Relaxed structures: Fm-3m KBr(100) on P213 RuSi(100)

1 cell of KBr(100) on 1 of RuSi(100), with [01-1] along [010]; the film is strained by +1.6% and +1.6% in the plane and −0.1% along its normal. The learned potential PET-MAD placed the film on the substrate, for up to three pairs of terminations. DFT then relaxed up to 6 Å on each side of the interface, with the rest of the substrate held and the rest of the film rigid, and the same atoms of each slab alone.

The interface (6 Br, 6 K, 20 Ru and 20 Si atoms), relaxed in r2SCAN+rVV10:
52
Lattice="4.7012 0 0 0 4.7012 0 0 0 56" pbc="T T F"
Ru 0.489 2.013 7.615
Si 2.884 2.802 7.646
Si 0.423 4.338 8.342
Ru 2.851 0.481 8.497
Si 4.277 1.938 9.836
Ru 1.84 2.915 9.83
Si 1.954 0.434 10.71
Ru 4.151 4.15 10.849
Ru 0.548 1.787 12.068
Si 2.766 2.766 12.221
Si 0.413 4.288 13.041
Ru 2.915 0.565 13.193
Ru 1.786 2.915 14.414
Si 4.288 1.938 14.566
Si 1.938 0.413 15.391
Ru 4.136 4.136 15.543
Ru 0.565 1.786 16.764
Si 2.763 2.763 16.916
Si 0.413 4.288 17.742
Ru 2.915 0.565 17.894
Ru 1.786 2.915 19.115
Si 4.288 1.938 19.267
Si 1.938 0.413 20.092
Ru 4.136 4.136 20.244
Ru 0.565 1.786 21.465
Si 2.763 2.763 21.617
Si 0.413 4.288 22.443
Ru 2.915 0.565 22.595
Ru 1.786 2.915 23.816
Si 4.288 1.938 23.968
Si 1.932 0.412 24.801
Ru 4.149 4.136 24.936
Ru 0.549 1.791 26.149
Si 2.741 2.797 26.305
Ru 2.887 0.581 27.185
Si 0.405 4.308 27.218
Ru 1.804 2.827 28.499
Si 4.233 2.016 28.723
Si 1.834 0.421 29.325
Ru 4.174 4.402 29.545
K 2.007 2.228 32.073
Br 4.345 4.457 32.206
Br 2.026 2.159 35.373
K 4.377 4.511 35.413
K 2.039 2.176 38.646
Br 4.39 4.527 38.646
Br 2.039 2.176 41.916
K 4.39 4.527 41.916
K 2.051 2.184 45.193
Br 4.385 4.525 45.181
K 4.391 4.527 48.439
Br 2.039 2.174 48.458

The strained slab of Fm-3m KBr(100) alone (6 Br and 6 K atoms), relaxed in r2SCAN+rVV10:
12
Lattice="4.7012 0 0 0 4.7012 0 0 0 30.24" pbc="T T F"
Br 4.417 4.557 6.941
K 2.067 2.203 6.975
Br 2.053 2.2 10.223
K 4.395 4.547 10.208
K 2.058 2.202 13.488
Br 4.408 4.552 13.488
Br 2.058 2.202 16.757
K 4.408 4.552 16.757
K 2.07 2.21 20.035
Br 4.403 4.551 20.022
Br 2.058 2.199 23.299
K 4.409 4.552 23.281
